Relaxed structures: amorphous SiO2/HfO2 with an oxide layer of 75% Lu and 25% Y

Each slab has the added oxide between SiO2 below and HfO2 above. Learned potentials melted, quenched and relaxed it. DFT then relaxed only its middle, for up to 12 steps.

A slab (Hf24Lu6O108Si24Y2), relaxed in r2SCAN:
164
Lattice="10.5 0 0 0 10.5 0 0 0 29" pbc="T T F"
O 1.267 0.123 5.243
O 0.49 7.967 5.348
O 6.557 0.323 5.438
O 2.345 2.781 5.415
O 9.202 10.196 5.484
O 3.813 0.568 5.555
O 9.549 5.747 5.736
O 5.148 8.707 5.844
Si 0.176 9.542 5.815
Si 2.338 1.19 5.873
O 1.743 5.409 5.9
O 7.135 4.186 6.061
O 4.388 4.452 6.128
Si 0.481 6.482 6.133
Si 5.132 10.328 6.1
O 7.004 6.656 6.157
Si 2.765 4.144 6.27
Si 8.097 5.47 6.437
Si 7.849 10.387 6.368
Si 6.256 7.944 6.775
Si 5.749 4.013 6.952
O 7.51 8.94 7.039
O 0.181 9.492 7.429
O 1.971 1.234 7.456
O 5.652 2.505 7.506
O 7.8 0.941 7.63
O 5.297 0.058 7.726
O 0.517 6.892 7.707
O 2.685 3.723 7.841
O 8.501 5.274 8.012
O 5.387 7.601 8.106
Si 6.307 1.23 8.277
O 5.978 4.854 8.342
Si 0.326 8.301 8.498
Si 2.272 2.344 8.586
Si 7.342 5.164 9.158
O 1.731 8.598 9.283
O 0.912 2.665 9.403
O 9.693 8.145 9.642
O 3.394 1.91 9.652
Si 5.754 7.611 9.713
O 6.357 1.343 9.877
O 6.91 6.463 9.996
O 7.885 4.016 10.147
O 0.542 0.206 10.241
O 6.592 8.929 10.208
Si 1.589 9.501 10.605
Si 0.516 1.751 10.664
O 4.489 7.539 10.731
O 2.967 10.22 11.017
O 9.542 2.126 11.095
Si 3.228 1.313 11.15
Si 9.853 7.96 11.262
Si 8.429 3.239 11.422
Si 6.181 1.307 11.486
O 9.908 6.394 11.629
O 0.782 8.636 11.723
O 1.783 1.911 11.776
Si 7.035 8.977 11.781
O 4.63 1.581 11.883
O 8.617 8.712 11.979
O 7.202 2.417 12.1
O 6.707 10.494 12.238
Si 4.5 7.676 12.421
O 9.083 4.116 12.586
O 6.143 7.975 12.685
Si 9.745 5.55 13.015
O 4.132 6.283 13.064
O 3.637 8.844 13.127
O 6.292 4.34 13.583
O 3.38 3.569 13.665
O 0.623 5.362 13.849
O 8.696 6.22 14.01
Si 4.902 3.748 14.232
O 9.771 1.982 14.33
Lu 7.734 2.7 14.515
Y 1.338 2.753 14.474
Lu 2.827 5.679 14.601
O 5.466 2.25 14.653
Lu 2.413 9.329 14.801
O 0.244 8.725 14.868
Lu 6.693 5.927 15.095
Y 9.784 0.074 15.439
O 4.715 4.874 15.432
O 1.5 0.8 15.504
Lu 9.947 6.923 15.644
O 7.633 0.868 15.844
O 2.671 7.494 15.752
O 1.906 4.205 15.936
O 7.762 4.27 15.906
O 7.932 7.684 15.93
Lu 5.422 0.95 16.235
O 3.73 10.179 16.365
O 3.776 2.383 17.39
O 0.825 6.349 17.435
O 9.168 9.688 17.514
Hf 2.411 0.738 17.624
O 6.344 6.09 17.562
O 1.402 9.422 17.641
O 6.395 2.329 17.694
O 1.182 2.377 17.702
O 8.961 2.477 17.714
O 8.879 5.999 17.685
O 6.463 9.618 17.673
Hf 2.543 4.017 17.813
O 3.473 5.838 17.8
Hf 2.404 7.568 17.76
Hf 7.816 4.225 17.939
Hf 7.727 7.784 17.896
Hf 7.889 0.766 18.062
O 4.03 0.562 19.039
O 4.032 7.924 18.977
Hf 5.058 5.943 19.107
Hf 5.079 2.419 19.2
Hf 10.385 2.505 19.218
Hf 10.329 6.039 19.186
Hf 0 9.507 19.183
O 9.244 7.846 19.32
Hf 5.239 9.471 19.265
O 4.026 4.09 19.375
O 9.264 4.256 19.437
O 9.31 0.718 19.528
O 1.29 4.302 19.502
O 1.354 0.685 19.594
O 6.51 4.253 19.559
O 1.296 7.691 19.636
O 6.497 7.72 19.636
O 6.559 0.738 19.702
O 0.163 2.481 21.295
O 5.409 2.486 21.3
O 0.155 5.984 21.299
O 5.407 5.98 21.285
O 0.156 9.475 21.301
O 5.41 9.476 21.294
O 2.687 2.479 21.494
O 7.936 2.483 21.488
O 2.681 5.98 21.487
O 7.934 5.983 21.498
O 2.684 9.478 21.488
O 7.935 9.484 21.501
Hf 1.572 0.729 21.78
Hf 6.823 0.733 21.784
Hf 1.571 4.229 21.778
Hf 6.82 4.233 21.779
Hf 1.566 7.73 21.782
Hf 6.822 7.732 21.779
Hf 4.155 2.48 22.883
Hf 9.407 2.482 22.877
Hf 4.157 5.979 22.87
Hf 9.405 5.981 22.886
Hf 4.155 9.477 22.876
Hf 9.407 9.481 22.888
O 5.448 7.726 23.247
O 0.2 0.732 23.25
O 3.009 0.728 23.307
O 5.449 0.729 23.252
O 8.26 0.738 23.312
O 0.2 4.233 23.25
O 3.009 4.231 23.304
O 5.449 4.236 23.251
O 8.258 4.23 23.308
O 0.199 7.732 23.26
O 3.008 7.729 23.303
O 8.257 7.733 23.313

A slab (Hf24Lu6O108Si24Y2), relaxed in r2SCAN:
164
Lattice="10.5 0 0 0 10.5 0 0 0 29" pbc="T T F"
O 7.506 3.908 5.193
O 5.923 6.235 5.383
O 10.264 2.8 5.47
Si 8.931 3.667 5.979
O 4.933 3.802 6.026
Si 6.281 4.722 5.954
O 3.517 6.931 6.012
O 5.306 8.948 6.025
O 1.143 0.468 6.101
O 2.437 2.69 6.107
Si 5.055 7.336 6.248
O 4.754 1.205 6.318
O 9.44 5.187 6.289
Si 0.943 2.064 6.386
O 1.452 8.335 6.507
Si 3.985 2.627 6.655
O 1.377 5.684 6.832
Si 2.263 7.018 7.015
Si 4.836 10.209 6.983
Si 1.723 9.815 7.085
O 8.547 2.899 7.362
O 6.855 5.044 7.443
O 3.308 9.922 7.411
Si 10.419 5.594 7.51
O 5.298 7.05 7.836
O 0.447 2.175 7.956
O 3.798 2.827 8.26
O 10.167 6.987 8.287
O 5.816 10.239 8.289
Si 6.586 6.3 8.428
Si 9.658 3 8.541
O 7.691 7.498 8.493
O 1.031 9.946 8.507
O 2.628 7.058 8.595
O 10.247 4.505 8.693
Si 9.041 7.576 9.31
Si 5.456 0.098 9.826
O 8.979 2.311 9.796
Si 4.141 2.724 9.86
O 9.567 9.007 9.881
O 5.426 1.704 9.988
O 6.494 5.858 9.958
Si 0.666 9.349 9.96
Si 2.499 6.875 10.179
O 3.95 10.085 10.266
O 8.823 6.537 10.54
O 1.307 7.965 10.538
O 2.875 1.947 10.608
O 1.92 5.473 10.618
O 4.435 3.961 10.799
O 6.581 10.005 10.844
O 3.882 7.31 10.926
O 1.267 10.447 11.001
Si 2.82 0.419 11.11
O 7.529 4.029 11.21
Si 8.564 2.806 11.287
Lu 0.003 5.427 11.402
Si 7.403 5.699 11.389
O 10.027 3.34 11.808
O 7.915 1.51 12.015
Si 7.123 0.124 12.254
O 6.048 6.305 12.306
Si 4.595 7.068 12.349
O 3.245 0.281 12.687
O 8.509 5.727 12.693
Lu 4.428 4.028 12.87
O 8.124 9.622 13.022
O 5.814 0.363 13.216
O 3.704 6.036 13.244
O 4.655 8.481 13.202
O 0.714 5.482 13.374
Si 4.433 10.06 13.569
Y 0.515 3.192 13.779
O 6.192 3.732 13.916
O 2.731 3.34 14.144
O 8.824 2.889 14.237
O 9.918 8.184 14.434
Si 8.428 8.784 14.401
Lu 9.421 6.106 14.52
O 7.491 7.492 14.61
Si 7.431 3.462 14.849
Lu 2.313 5.5 14.941
O 0.811 1.463 15.102
O 3.935 10.315 15.098
Hf 2.842 1.585 15.638
O 7.815 4.915 15.584
Lu 6.103 6.263 15.573
O 8.102 9.805 15.643
Y 9.193 1.257 15.734
O 0.514 4.513 15.667
O 4.255 5.292 15.729
O 4.457 2.545 16.165
O 7.276 2.568 16.213
O 6.083 7.791 17.147
O 2.438 0.259 17.345
O 2.284 2.818 17.307
O 2.333 8.088 17.343
O 9.586 2.774 17.419
Hf 4.106 4.079 17.394
O 2.372 5.362 17.407
O 6.046 5.036 17.549
O 9.552 8.117 17.513
Lu 4.227 9.29 17.517
O 6.08 10.479 17.544
O 9.579 0.124 17.59
O 9.46 5.364 17.591
Hf 0.682 4.105 17.729
Hf 7.889 4.056 17.691
Hf 7.731 9.232 17.715
Hf 0.745 9.209 17.907
O 4.38 2.537 18.89
Hf 2.521 1.479 19.012
O 7.61 2.499 19.003
Hf 5.938 6.577 18.989
Hf 2.52 6.691 18.974
Hf 5.95 1.26 19.054
Hf 9.517 1.468 19.083
Hf 9.468 6.721 19.059
O 4.279 7.766 19.072
O 7.651 7.77 19.174
O 0.759 2.574 19.282
O 4.176 0.039 19.445
O 0.749 5.304 19.443
O 4.177 5.255 19.377
O 0.767 7.834 19.358
O 0.816 0.033 19.474
O 7.752 5.239 19.47
O 7.8 10.472 19.467
O 2.491 1.154 21.132
O 5.992 1.158 21.132
O 9.492 1.153 21.133
O 2.49 6.401 21.116
O 5.988 6.405 21.115
O 9.494 6.402 21.119
O 2.491 3.872 21.317
O 5.993 3.876 21.319
O 9.495 3.872 21.314
O 2.49 9.127 21.323
O 5.993 9.13 21.326
O 9.491 9.126 21.323
Hf 0.743 4.989 21.598
Hf 4.241 4.988 21.597
Hf 7.745 4.988 21.595
Hf 0.741 10.241 21.615
Hf 4.241 10.24 21.614
Hf 7.743 10.242 21.616
Hf 2.492 2.404 22.714
Hf 5.993 2.406 22.714
Hf 9.494 2.406 22.713
Hf 2.49 7.647 22.705
Hf 5.991 7.648 22.705
Hf 9.491 7.65 22.706
O 0.745 1.107 23.091
O 4.243 1.106 23.09
O 7.743 1.109 23.091
O 4.241 3.549 23.13
O 0.742 3.55 23.132
O 7.745 3.551 23.129
O 0.745 6.352 23.075
O 4.24 6.351 23.073
O 7.74 6.354 23.069
O 0.739 8.794 23.136
O 4.24 8.792 23.134
O 7.742 8.794 23.138

A slab (Hf24Lu6O108Si24Y2), relaxed in r2SCAN:
164
Lattice="10.5 0 0 0 10.5 0 0 0 29" pbc="T T F"
O 0.204 5.249 5.24
O 2.096 7.242 5.373
O 9.776 2.42 5.495
O 7.091 1.838 5.641
O 10 7.893 5.596
O 7.37 8.236 5.578
O 4.869 7.239 5.709
O 8.949 10.359 5.704
Si 0.604 6.722 5.861
Si 8.625 1.405 6.127
Si 10.411 3.842 6.077
O 4.255 3.054 6.245
Si 3.409 7.758 6.218
Si 8.78 8.806 6.177
O 3.461 9.398 6.242
Si 6.324 7.329 6.431
Si 5.748 2.313 6.528
O 7.015 5.874 6.62
O 1.421 3.504 6.66
O 5.224 0.851 7.049
O 9.135 4.276 6.99
O 2.651 1.291 7.236
Si 2.862 2.906 7.167
Si 3.783 0.12 7.274
O 6.499 3.457 7.4
Si 7.624 4.631 7.444
O 0.657 6.54 7.478
O 3.221 7.095 7.696
O 8.755 1.414 7.77
O 8.639 8.682 7.825
O 6.136 8.044 7.894
Si 1.826 6.92 8.519
O 3.176 3.6 8.625
O 3.758 9.966 8.735
Si 7.291 8.768 8.785
O 7.843 4.937 9.008
O 7.026 10.352 9.032
Si 8.204 0.971 9.232
O 1.616 8.364 9.257
O 1.948 5.717 9.616
Si 2.472 9.671 9.716
O 1.545 0.485 9.921
O 7.836 2.344 9.975
Si 2.53 4.225 9.972
O 9.16 0.1 10.215
Si 7.609 3.946 10.281
O 7.694 8.281 10.277
O 5.989 4.013 10.416
O 1.457 3.111 10.475
Si 1.553 1.623 11.111
Si 8.715 9.307 11.14
O 3.591 4.34 11.172
O 2.97 9.251 11.243
O 10.039 8.544 11.546
O 8.404 4.445 11.552
Si 5.088 4.021 11.725
O 2.979 1.289 11.881
O 0.372 1.478 12.173
Si 3.502 10.338 12.415
Lu 1.264 7.962 12.51
O 7.867 9.803 12.463
O 5.378 2.748 12.696
O 5.044 10.119 12.706
O 5.497 5.211 12.753
O 1.079 5.848 12.818
Y 5.608 7.302 13.194
Lu 6.654 1.09 13.29
O 8.504 2.051 13.257
O 3.285 6.995 13.324
O 7.782 6.885 13.444
Si 10.068 1.94 13.522
Lu 8.864 4.999 13.487
O 2.615 9.863 13.718
Si 2.383 5.722 13.804
O 0.049 3.405 14.098
O 3.108 4.26 14.123
O 0.045 8.182 14.212
Lu 8.395 8.704 14.257
Lu 5.371 4.047 14.629
O 0.046 0.875 14.671
O 7.462 4.237 14.99
O 6.231 8.527 15.022
O 5.781 1.827 15.184
O 1.698 5.872 15.323
O 5.138 6.219 15.305
O 8.029 0.254 15.481
Lu 1.652 3.485 15.5
Hf 2.84 10.183 15.674
O 9.44 5.653 15.81
Hf 0.183 7.153 15.888
O 2.843 1.645 15.973
Si 5.33 7.635 16.051
O 3.929 8.518 16.273
Hf 9.941 0.227 16.439
O 9.127 8.6 16.425
O 1.24 9.384 16.526
Hf 6.943 1.421 16.673
O 8.752 2.438 16.936
Hf 8.26 4.357 16.875
O 0.593 1.687 17.356
O 6.412 3.467 17.441
O 6.135 7.417 17.488
O 2.509 3.904 17.59
O 0.964 6.951 17.71
O 6.146 10.323 17.672
O 3.174 10.364 17.985
Hf 2.492 1.8 18.147
O 3.437 6.532 18.145
Hf 7.832 8.895 18.07
O 8.878 0.114 18.229
Hf 2.445 8.383 18.242
O 9.52 4.593 18.564
Si 2.828 5.082 18.674
O 8.797 7.421 18.882
O 4.319 1.863 19.068
Y 9.852 2.373 19.143
Hf 5.285 6.795 19.33
Hf 5.047 10.368 19.336
Hf 5.737 3.345 19.362
Hf 10.43 6.537 19.36
O 4.2 4.755 19.466
O 4.092 8.548 19.476
O 1.59 5.207 19.716
O 6.631 5.211 19.748
O 6.779 1.649 19.774
O 1.399 1.771 19.769
O 1.249 8.302 19.765
O 6.567 8.666 19.753
O 0.158 3.333 21.427
O 5.408 3.334 21.432
O 0.157 6.84 21.428
O 5.408 6.833 21.428
O 0.159 10.335 21.429
O 5.408 10.334 21.43
O 2.687 3.337 21.625
O 7.935 3.33 21.625
O 2.686 6.839 21.621
O 7.936 6.835 21.627
O 2.687 10.338 21.624
O 7.937 10.332 21.629
Hf 1.573 1.587 21.912
Hf 6.821 1.581 21.915
Hf 1.572 5.089 21.909
Hf 6.822 5.083 21.914
Hf 1.569 8.588 21.91
Hf 6.821 8.584 21.915
Hf 4.158 3.336 23.017
Hf 9.409 3.332 23.012
Hf 4.156 6.837 23.012
Hf 9.408 6.836 23.015
Hf 4.156 10.335 23.015
Hf 9.409 10.333 23.017
O 0.204 1.587 23.385
O 3.011 1.588 23.441
O 5.453 1.584 23.389
O 8.262 1.584 23.442
O 0.205 5.088 23.382
O 3.012 5.089 23.436
O 5.454 5.088 23.388
O 8.264 5.083 23.437
O 0.2 8.588 23.384
O 3.005 8.588 23.44
O 5.447 8.584 23.383
O 8.257 8.584 23.448

A slab (Hf24Lu6O108Si24Y2), relaxed in r2SCAN:
164
Lattice="10.5 0 0 0 10.5 0 0 0 29" pbc="T T F"
O 7.592 0.254 5.32
O 5.003 0.852 5.31
O 8.409 8.034 5.325
O 10.147 10.115 5.546
O 2.281 0.068 5.596
O 7.334 5.437 5.697
O 4.732 4.597 5.76
Si 8.635 9.6 5.847
O 6.743 2.852 5.865
Si 6.46 1.243 5.98
O 2.041 4.934 6.033
Si 3.574 0.929 6.108
O 3.147 2.494 6.063
O 9.927 5.965 6.13
Si 8.407 6.592 6.155
Si 6.264 4.363 6.315
Si 3.355 4.049 6.448
Si 0.918 10.482 6.494
Si 0.693 5.272 6.901
O 0.814 1.424 7.217
O 8.428 9.501 7.456
O 3.861 0.274 7.584
O 6.341 0.931 7.572
O 0.218 3.897 7.566
O 7.872 6.981 7.647
O 0.94 9.397 7.698
O 5.873 8.886 7.763
O 6.105 4.55 7.947
O 3.555 4.084 8.074
O 1.153 6.205 8.129
Si 7.405 8.448 8.152
Si 5.293 10.36 8.225
Si 0.314 2.493 8.307
O 9.287 2.164 8.7
Si 4.897 4.13 8.987
Si 0.5 9.629 9.288
O 1.353 2.614 9.507
Si 1.272 6.753 9.623
O 9.539 10.269 9.613
O 5.252 2.747 9.734
O 0.464 8.124 9.821
O 7.349 8.437 9.779
O 5.28 10.095 9.848
O 2.843 7.028 9.927
Si 9.015 1.258 10.047
O 4.92 5.346 10.075
O 1.526 0.08 10.162
O 7.493 1.38 10.509
Si 6.109 8.957 10.703
Si 1.242 1.593 10.762
O 0.657 5.774 10.763
Si 4.014 6.468 10.862
Si 6.152 2.233 11.058
O 5.164 7.639 11.085
O 10.141 1.672 11.208
O 2.289 2.152 11.813
O 6.704 3.562 11.773
O 8.736 6.089 11.92
O 5.239 1.307 11.966
Si 10.304 6.235 12.1
O 6.74 9.376 12.136
Y 6.716 5.591 12.162
O 3.588 5.752 12.224
O 0.311 7.723 12.589
Lu 2.364 4.112 13.021
Y 3.583 0.887 13.216
O 0.407 5.212 13.242
Si 6.308 8.922 13.648
O 6.502 7.308 13.715
O 1.977 9.656 13.691
O 4.141 3.104 13.849
Si 0.797 8.574 13.883
O 4.823 9.476 13.928
O 1.599 2.153 14.233
O 6.385 4.771 14.388
O 9.931 9.133 14.579
Si 5.514 3.399 14.734
O 7.274 9.498 14.887
O 6.383 2.087 14.994
Lu 10.175 2.249 15.033
O 1.479 7.555 14.988
O 2.058 4.551 15.179
Hf 0.371 5.736 15.293
O 8.84 6.686 15.419
Lu 3.344 8.86 15.413
O 3.705 0.803 15.604
Hf 6.878 6.388 15.562
Si 8.755 9.565 15.591
O 9.78 4.139 15.734
O 9.084 0.626 15.849
Hf 2.729 2.696 15.863
O 5.174 7.63 16.016
O 4.699 3.765 16.111
Lu 5.667 0.791 16.54
O 0.878 2.176 16.85
O 8.704 9.007 17.192
O 0.87 6.029 17.336
O 6.311 5.769 17.491
O 3.39 8.996 17.559
O 3.347 2.644 17.799
O 0.748 9.304 17.752
Lu 10.038 0.628 17.899
O 8.803 2.428 17.855
Lu 10.054 4.125 17.927
O 3.731 5.859 17.943
O 8.911 5.94 17.981
Hf 4.865 7.635 18.048
O 6.078 9.617 17.956
O 5.988 2.184 18.093
Hf 4.872 4.074 18.147
Hf 10.209 7.574 18.076
Hf 2.251 9.404 19.239
Hf 7.536 2.499 19.332
O 1.178 4.062 19.282
Hf 2.25 5.815 19.294
Hf 7.496 5.831 19.326
Hf 7.475 9.222 19.283
O 0.989 0.738 19.426
Hf 2.266 2.26 19.409
O 1.081 7.501 19.524
O 6.33 7.529 19.491
O 8.445 0.523 19.625
O 6.322 4.205 19.557
O 8.891 7.79 19.71
O 3.497 0.563 19.795
O 3.638 4.113 19.84
O 8.811 4.125 19.83
O 3.591 7.702 19.777
O 2.4 2.369 21.435
O 7.649 2.373 21.446
O 2.397 5.873 21.439
O 2.396 9.364 21.435
O 7.643 9.368 21.448
O 7.645 5.875 21.452
O 4.929 2.369 21.636
O 10.176 2.371 21.64
O 4.928 5.869 21.633
O 10.174 5.87 21.64
O 4.925 9.366 21.641
O 10.172 9.366 21.644
Hf 3.815 0.617 21.918
Hf 9.064 0.618 21.93
Hf 3.814 4.118 21.918
Hf 9.062 4.119 21.933
Hf 3.811 7.617 21.921
Hf 9.058 7.618 21.934
Hf 1.154 2.367 23.023
Hf 6.399 2.367 23.03
Hf 1.148 5.867 23.026
Hf 6.393 5.868 23.033
Hf 1.152 9.364 23.025
Hf 6.397 9.366 23.033
O 2.447 0.615 23.389
O 7.694 0.62 23.401
O 2.447 4.114 23.392
O 5.25 4.12 23.45
O 7.693 4.115 23.407
O 2.447 7.62 23.399
O 7.693 7.622 23.413
O 0.007 0.618 23.453
O 5.252 0.619 23.452
O 0.006 4.121 23.454
O 0.005 7.615 23.457
O 5.25 7.614 23.452

A slab (Hf24Lu6O108Si24Y2), relaxed in r2SCAN:
164
Lattice="10.5 0 0 0 10.5 0 0 0 29" pbc="T T F"
O 1.678 7.81 5.139
O 2.26 10.498 5.372
O 1.025 2.388 5.582
O 1.518 5.007 5.637
O 9.948 6.637 5.604
O 4.038 8.484 5.791
O 7.526 5.428 5.91
Si 1.042 6.544 5.921
Si 2.509 8.99 5.897
Si 2.102 1.363 6.247
O 3.497 2.172 6.237
O 5.747 3.474 6.312
O 9.637 4.157 6.33
O 5.216 6.1 6.272
O 5.687 0.768 6.397
Si 0.705 3.779 6.357
Si 9.001 5.64 6.459
Si 6.244 4.941 6.758
Si 4.938 7.596 6.8
Si 4.978 2.168 6.852
O 6.199 8.6 7.072
O 2.074 9.091 7.45
O 1.365 6.654 7.52
Si 6.011 10.142 7.538
O 1.629 1.094 7.796
O 0.963 3.523 7.959
O 8.922 6.267 7.951
O 7.383 0.137 8.206
O 4.189 7.248 8.168
O 9.574 1.588 8.255
O 6.573 4.87 8.365
Si 1.471 7.997 8.445
O 4.911 2.234 8.495
Si 0.591 2.062 8.599
O 4.709 10.22 8.564
O 10.448 8.305 8.872
Si 8.236 1.189 9.074
O 7.44 2.564 9.164
Si 9.286 7.201 9.184
Si 4.647 1.034 9.545
Si 3.698 6.663 9.633
Si 6.965 4.009 9.695
O 2.292 7.707 9.82
O 7.99 7.934 9.837
O 3.372 5.189 9.897
O 0.776 1.574 10.123
O 8.344 4.735 10.164
O 3.328 1.189 10.424
O 10.098 6.468 10.43
O 8.468 0.598 10.564
O 5.84 1.059 10.676
O 4.711 7.291 10.822
O 6.027 3.912 10.977
O 0.376 3.997 10.995
Si 9.653 4.986 11.026
Si 1.877 1.004 11.14
Si 7.893 8.251 11.435
Si 7.144 0.557 11.481
Lu 0.776 8.135 11.639
O 1.686 10.019 11.721
O 6.85 9.476 11.826
O 7.035 7.008 12.125
O 9.28 8.551 12.09
Si 5.361 6.972 12.229
O 1.808 1.936 12.479
O 9.305 5.062 12.617
Lu 5.153 2.959 12.68
O 7.385 1.264 12.895
Lu 0.503 3.514 13.032
O 5.239 5.579 13.135
O 4.784 0.852 13.164
O 4.905 8.044 13.393
O 0.884 7.217 13.472
Lu 7.558 5.379 13.742
O 6.813 3.334 14.018
Y 5.989 9.953 14.101
Y 2.869 0.913 14.158
O 9.399 2.54 14.167
O 3.636 3.01 14.243
Si 7.826 2.065 14.452
O 2.783 6.092 14.823
Si 1.588 7.194 14.887
Hf 4.762 6.552 14.963
O 0.938 4.093 15.086
O 2.245 8.728 15.138
O 7.65 0.545 15.227
O 6.726 6.918 15.29
O 8.745 5.266 15.455
O 4.324 10.174 15.542
O 1.697 1.429 15.945
Lu 2.899 3.919 15.918
Hf 9.748 3.685 15.993
O 7.938 2.659 16.152
O 4.694 5.123 16.325
O 0.77 6.917 16.266
Si 3.356 9.135 16.27
O 4.155 7.757 16.652
Lu 7.947 6.424 17.076
Hf 8.218 0.977 17.292
O 10.125 2.334 17.557
O 2.643 9.803 17.596
Hf 1.344 1.179 17.822
O 9.816 4.825 17.817
O 9.918 10.355 17.764
O 6.642 10.451 17.827
O 2.949 2.657 17.874
O 6.561 4.999 17.971
O 2.635 5.411 18.018
Hf 4.805 6.175 18.118
Hf 0.705 6.332 18.143
O 6.438 7.533 18.232
O 9.415 7.469 18.338
O 7.964 2.352 18.971
O 1.237 7.816 19.343
Hf 9.968 9.099 19.341
Hf 6.258 9.199 19.29
Hf 9.839 3.471 19.373
Hf 6.641 3.768 19.45
Hf 2.638 3.871 19.392
O 4.208 7.582 19.444
Hf 2.889 9.018 19.503
O 1.094 2.473 19.568
O 4.632 4.646 19.743
O 1.168 10.299 19.849
O 0.908 4.977 19.885
O 8.124 9.82 19.925
O 4.568 10.211 19.91
O 8.199 4.779 20.005
O 9.849 8.97 21.55
O 2.847 3.715 21.562
O 6.349 3.715 21.563
O 9.85 3.716 21.565
O 2.849 8.965 21.551
O 6.346 8.967 21.552
O 2.848 0.991 21.746
O 6.348 0.992 21.749
O 9.848 0.996 21.747
O 9.849 6.242 21.745
O 2.849 6.239 21.757
O 6.35 6.239 21.755
Hf 1.098 5.125 22.046
Hf 4.599 5.125 22.047
Hf 8.099 5.124 22.047
Hf 1.098 10.377 22.033
Hf 4.597 10.375 22.031
Hf 8.098 10.378 22.032
Hf 2.849 2.457 23.141
Hf 6.348 2.457 23.143
Hf 9.849 2.458 23.145
Hf 2.849 7.713 23.138
Hf 6.35 7.714 23.138
Hf 9.849 7.712 23.132
O 1.1 3.751 23.518
O 4.597 3.75 23.516
O 8.097 3.75 23.52
O 1.097 9.003 23.504
O 4.596 9.004 23.505
O 8.095 9.003 23.501
O 1.098 1.308 23.564
O 4.597 1.308 23.562
O 8.098 1.308 23.566
O 1.094 6.563 23.567
O 4.599 6.564 23.57
O 8.102 6.564 23.567

A slab (Hf24Lu6O108Si24Y2), relaxed in r2SCAN:
164
Lattice="10.5 0 0 0 10.5 0 0 0 29" pbc="T T F"
O 0.426 2.668 5.124
O 3.056 2.138 5.246
O 5.72 2.302 5.189
O 8.345 2.953 5.276
O 6.562 4.777 5.755
Si 6.883 3.196 5.884
Si 4.426 1.811 6.037
Si 9.728 3.36 5.984
Si 1.737 2.535 6.08
O 10.031 4.957 6.109
O 4.343 6.039 6.079
O 3.531 8.483 6.157
O 1.696 6.511 6.258
O 4.562 0.267 6.413
Si 3.181 6.99 6.659
O 1.871 3.975 6.848
Si 5.746 5.693 6.803
Si 0.891 5.282 6.949
O 1.403 1.349 7.156
O 6.633 6.939 7.291
Si 4.098 9.515 7.28
O 4.299 2.592 7.46
O 6.863 2.815 7.479
O 9.836 2.84 7.539
O 9.449 0.381 8.014
Si 0.095 1.511 8.111
O 5.412 4.876 8.165
O 5.341 8.984 8.169
Si 5.512 3.273 8.279
O 3.284 7.019 8.293
O 7.892 8.933 8.341
O 2.936 9.624 8.431
O 0.522 5.616 8.488
Si 6.588 8.017 8.495
Si 8.399 10.281 9.135
Si 2.741 8.21 9.278
O 0.77 1.821 9.593
O 1.161 7.951 9.608
O 7.362 0.85 9.73
Si 0.494 6.474 9.829
O 5.601 2.994 9.856
O 6.23 7.273 9.916
O 3.071 3.153 10.399
O 9.145 9.659 10.447
O 9.487 6.335 10.452
O 3.699 7.908 10.572
Si 1.797 2.19 10.812
O 4.575 5.288 10.833
O 1.499 5.733 10.848
Si 4.939 6.873 10.824
Si 4.516 3.646 10.967
Lu 7.086 2.073 11.469
O 8.318 3.96 11.513
O 2.312 0.972 11.694
Si 8.891 5.457 11.692
O 1.007 3.274 11.832
O 9.371 1.369 11.905
Si 9.096 10.283 11.934
Si 1.251 4.874 12.171
O 5.166 2.976 12.253
O 5.314 7.134 12.416
O 7.838 6.341 12.511
O 7.556 10.421 12.61
O 10.203 5.202 12.706
O 10.05 9.315 12.762
Lu 9.663 2.984 13.213
O 2.368 5.178 13.217
O 5.111 10.282 13.253
Si 6.642 6.9 13.397
Lu 3.139 0.337 13.495
O 2.546 8.559 13.624
Si 6.536 9.872 13.802
O 7.043 8.334 13.976
O 7.844 2.468 14.149
Y 3.732 6.481 14.097
Hf 0.752 8.973 14.224
O 1.034 0.42 14.428
O 6.025 5.93 14.531
O 10.065 7.571 14.91
O 0.153 3.154 15.032
O 3.064 1.847 15.264
O 6.739 10.497 15.326
O 3.756 4.521 15.507
O 4.822 8.422 15.567
Hf 7.613 1.741 15.91
Si 4.003 2.964 15.95
Hf 0.854 1.672 15.979
O 5.623 2.778 16.044
O 2.676 6.906 16.061
O 9.437 0.832 16.287
O 2.43 9.555 16.349
Lu 6.214 4.927 16.44
Si 3.449 8.309 16.352
O 8.264 5.596 16.566
Hf 9.487 7.184 16.654
Hf 2.651 5.217 17.325
O 0.523 5.812 17.28
O 7.913 3.221 17.393
Lu 5.946 9.597 17.355
O 3.413 3.17 17.508
O 7.909 8.405 17.525
O 4.621 5.798 17.622
O 0.122 8.568 17.629
O 0.589 3.167 17.664
O 0.918 0.612 17.899
O 7.406 0.556 17.94
Hf 9.507 4.447 17.894
O 3.998 8.426 17.924
Hf 9.374 10.156 18.115
O 4.436 0.611 18.245
Hf 2.652 10.098 18.429
O 9.188 6.222 18.966
O 2.611 6.177 19.08
Hf 0.733 2.129 19.437
Lu 7.655 2.199 19.35
Hf 3.981 2.345 19.377
Hf 4.503 6.998 19.384
Y 0.692 7.263 19.354
O 9.505 1.012 19.544
O 6.245 6.098 19.535
Hf 7.664 7.482 19.456
O 5.919 8.677 19.638
O 2.434 1.03 19.827
O 5.766 3.148 19.785
O 9.444 3.593 19.757
O 2.35 3.531 19.879
O 2.279 8.796 19.861
O 9.267 8.825 19.866
O 0.623 2.334 21.518
O 4.125 2.334 21.515
O 7.633 2.332 21.519
O 0.622 7.586 21.508
O 4.124 7.587 21.509
O 7.628 7.581 21.51
O 0.621 4.86 21.71
O 4.122 4.859 21.712
O 7.625 4.859 21.711
O 0.622 10.113 21.702
O 4.126 10.113 21.704
O 7.626 10.109 21.7
Hf 2.37 3.745 22.001
Hf 5.873 3.747 22.002
Hf 9.373 3.742 22.005
Hf 2.372 8.998 21.988
Hf 5.874 8.996 21.992
Hf 9.374 8.992 21.988
Hf 0.622 1.077 23.098
Hf 4.125 1.081 23.097
Hf 7.626 1.075 23.098
Hf 0.621 6.334 23.094
Hf 4.121 6.335 23.095
Hf 7.624 6.332 23.097
O 2.375 2.372 23.472
O 5.872 2.373 23.472
O 9.374 2.369 23.48
O 2.37 5.185 23.525
O 5.873 5.187 23.524
O 9.371 5.183 23.528
O 2.37 7.626 23.461
O 5.869 7.627 23.467
O 9.373 7.624 23.466
O 2.373 10.431 23.517
O 5.878 10.431 23.52
O 9.372 10.426 23.518
